Relaxed structures from a DFT study of a free-standing (101) film of 12 cation layers cut from monoclinic (P21/c) Hf0.5Zr0.5O2; Hf and Zr in alternate planes, bare

They can include metastable forms, forms that only their symmetry keeps from distorting, and reference structures, such as a clean host or a free molecule. Many lattices were held, and may come from another functional. Learned potentials proposed many of the starting structures, and made any amorphous part.

A film (12 Hf, 48 O and 12 Zr atoms), relaxed in r2SCAN+rVV10:
72
Lattice="5.2088 0 0 0 7.9019 0 0 0 33.3" pbc="T T F"
O 1.454 1.484 6.98
O 4.025 6.495 7.165
O 3.684 3.247 7.378
Hf 0.298 0.039 7.586
Zr 4.962 4.737 7.613
O 1.367 6.237 7.652
Zr 2.47 2.265 8.595
O 3.952 0.615 8.789
O 1.016 3.653 8.799
Hf 2.811 6.677 9.104
O 1.302 0.365 9.333
O 4.237 5.227 9.398
O 3.848 2.663 10.462
O 1.668 5.637 10.46
Zr 4.976 0.886 10.823
Hf 0.25 4.188 10.777
O 3.498 7.356 11
O 1.289 2.428 11.066
O 3.958 4.673 12.185
O 0.861 7.653 12.171
Zr 2.378 6.311 12.381
Hf 2.8 2.865 12.458
O 4.298 1.52 12.74
O 1.274 4.472 12.684
O 1.715 1.768 13.825
O 3.861 6.74 13.883
Hf 0.214 0.42 14.086
Zr 4.974 4.906 14.179
O 3.425 3.589 14.398
O 1.338 6.509 14.379
O 0.817 3.774 15.529
O 3.942 0.86 15.554
Zr 2.378 2.461 15.755
Hf 2.81 6.946 15.852
O 1.257 0.622 16.046
O 4.336 5.618 16.114
O 1.732 5.815 17.187
O 3.861 2.908 17.255
Hf 0.207 4.486 17.448
Zr 4.982 1.07 17.546
O 1.339 2.671 17.746
O 3.422 7.658 17.771
O 3.943 4.922 18.921
O 0.821 7.842 18.902
Zr 2.372 6.526 19.122
Hf 2.819 3.11 19.215
O 1.259 4.691 19.418
O 4.322 1.763 19.476
O 1.695 2.009 20.56
O 3.88 6.959 20.617
Hf 0.197 0.664 20.842
Zr 4.984 5.12 20.919
O 3.466 3.779 21.13
O 1.356 6.758 21.114
O 3.895 1.101 22.232
O 0.894 4.072 22.3
Zr 2.374 2.643 22.478
Hf 2.856 7.242 22.522
O 1.246 0.865 22.838
O 4.278 5.796 22.84
O 1.637 6.201 23.903
O 3.907 3.166 23.967
Hf 0.209 4.753 24.195
O 1.35 2.912 24.512
O 3.623 7.777 24.501
Zr 5.075 1.263 24.705
O 3.974 5.192 25.646
Hf 2.904 3.489 25.714
Zr 2.361 6.692 25.689
O 1.081 0.28 25.918
O 1.425 4.936 26.137
O 4.06 2.043 26.32

A film (12 Hf, 48 O and 12 Zr atoms), relaxed in r2SCAN+rVV10:
72
Lattice="5.2088 0 0 0 7.9019 0 0 0 33.4" pbc="T T F"
O 1.029 3.468 7.001
O 3.763 0.586 7.201
O 4.036 5.248 7.419
Zr 2.278 2.086 7.579
O 1.233 0.354 7.698
Hf 2.801 6.761 7.691
Hf 0.057 4.278 8.615
O 3.824 2.64 8.833
O 1.502 5.665 8.82
Zr 4.974 0.797 9.141
O 1.277 2.426 9.369
O 3.546 7.222 9.439
O 3.966 4.65 10.47
O 0.895 7.653 10.524
Zr 2.328 6.203 10.836
Hf 2.805 2.893 10.851
O 4.26 1.459 11.056
O 1.334 4.435 11.147
O 1.682 1.785 12.189
O 3.841 6.694 12.248
Hf 0.201 0.423 12.425
Zr 4.991 4.869 12.508
O 3.482 3.525 12.753
O 1.312 6.514 12.754
O 3.937 0.838 13.907
O 0.846 3.783 13.903
Zr 2.37 2.443 14.126
Hf 2.814 6.926 14.226
O 1.253 0.621 14.408
O 4.322 5.585 14.47
O 3.858 2.892 15.618
O 1.721 5.818 15.559
Hf 0.204 4.481 15.81
Zr 4.98 1.064 15.902
O 1.334 2.661 16.115
O 3.427 7.646 16.136
O 3.938 4.92 17.286
O 0.823 7.837 17.266
Zr 2.376 6.516 17.5
Hf 2.808 3.1 17.592
O 4.326 1.763 17.843
O 1.253 4.688 17.785
O 1.718 1.996 18.932
O 3.857 6.961 18.994
Hf 0.21 0.654 19.175
Zr 4.973 5.139 19.275
O 3.451 3.798 19.499
O 1.333 6.743 19.494
O 3.917 1.068 20.648
O 0.877 4.056 20.649
Zr 2.388 2.713 20.893
Hf 2.805 7.159 20.977
O 1.238 0.888 21.154
O 4.287 5.798 21.212
O 3.937 3.147 22.257
O 1.655 6.125 22.346
Hf 0.202 4.689 22.55
Zr 4.933 1.38 22.566
O 1.362 2.932 22.931
O 3.501 7.831 22.878
O 0.943 0.36 23.961
O 3.881 5.155 24.031
Zr 2.37 6.785 24.261
O 4.109 1.918 24.583
O 1.22 4.943 24.567
Hf 2.662 3.304 24.784
Hf 0.199 0.821 25.709
O 3.839 7.23 25.705
Zr 4.882 5.497 25.822
O 1.434 2.334 25.983
O 1.161 6.994 26.198
O 3.634 4.114 26.399
